Relaxed structures from a DFT study of these cases:
- solid W(C3H5N)(MeCN)Cl4 (C3H5N has SMILES C=CC[N-2]); molecular crystal, 2 formula units per primitive cell, an ordered model of a disordered crystal
- gaseous W(C3H5N)(MeCN)Cl4 (C3H5N has SMILES C=CC[N-2]); 2 formula units per primitive cell, an ordered model of a disordered crystal

They can include metastable forms, forms that only their symmetry keeps from distorting, and reference structures, such as a clean host or a free molecule. Many lattices were held, and may come from another functional.

The crystal (WC5H8N2Cl4), relaxed in rev-vdW-DF2 with the lattice free:
{"group": "P2_1", "cell": {"a": 6.108, "b": 7.42, "c": 12.127, "beta": 94.03}, "sites": [["C", "2a", 0.0633, 0.8557, 0.4764], ["C", "2a", 0.0757, 0.3561, 0.4325], ["C", "2a", 0.2845, 0.856, 0.9194], ["C", "2a", 0.3555, 0.356, 0.9626], ["C", "2a", 0.497, 0.3556, 0.0696], ["Cl", "2a", 0.1155, 0.0742, 0.1911], ["Cl", "2a", 0.1165, 0.6368, 0.191], ["Cl", "2a", 0.4228, 0.1312, 0.6506], ["Cl", "2a", 0.4238, 0.5811, 0.6506], ["H", "2a", 0.0406, 0.4756, 0.3801], ["H", "2a", 0.0445, 0.2349, 0.3812], ["H", "2a", 0.1829, 0.8568, 0.9901], ["H", "2a", 0.2003, 0.8556, 0.8371], ["H", "2a", 0.2461, 0.2363, 0.959], ["H", "2a", 0.2466, 0.4761, 0.9592], ["H", "2a", 0.2494, 0.3583, 0.4641], ["H", "2a", 0.4021, 0.3548, 0.1428], ["N", "2a", 0.1755, 0.8556, 0.4031], ["N", "2a", 0.4742, 0.3561, 0.8667], ["W", "2a", 0.3779, 0.8559, 0.2502]]}

A free molecule (5 C, 4 Cl, 8 H, 2 N and 1 W atoms), relaxed in rev-vdW-DF2:
20
pbc="F F F"
H -2.263 1.945 -0.275
H -3.394 3.211 -1.044
H -2.127 3.119 -3.135
H 1.667 -4.171 3.232
H 1.835 -2.765 4.329
H 3.188 -3.227 3.251
H 0.235 2.267 -2.818
H -0.822 0.967 -3.399
Cl -1.714 -1.053 0.585
Cl 0.604 -2.13 -1.467
Cl 2.611 0.255 -0.435
Cl 0.281 1.327 1.604
C 1.57 -2.297 2.307
N 1.152 -1.602 1.483
N -0.246 0.83 -1.437
C -2.53 2.553 -1.141
C -1.839 2.502 -2.278
C 2.094 -3.164 3.338
C -0.631 1.633 -2.531
W 0.331 -0.201 -0.169

A free molecule (5 C, 4 Cl, 8 H, 2 N and 1 W atoms), relaxed in rev-vdW-DF2:
20
pbc="F F F"
H -1.821 2.366 0.181
H -3.033 3.683 -0.34
H -3.074 2.788 -2.617
H 3.015 -2.401 3.849
H 4.187 -2.635 2.516
H 2.897 -3.845 2.797
H -1.019 1.424 -3.178
H -2.365 0.361 -2.731
Cl 1.226 1.529 0.751
Cl -1.266 -0.404 1.616
Cl -0.49 -2.49 -0.789
Cl 2.011 -0.55 -1.659
C 2.267 -2.05 1.927
N 1.568 -1.471 1.21
N -0.862 0.519 -1.346
C -2.432 2.812 -0.605
C -2.454 2.324 -1.843
C 3.141 -2.773 2.822
C -1.67 1.128 -2.329
W 0.171 -0.316 -0.231
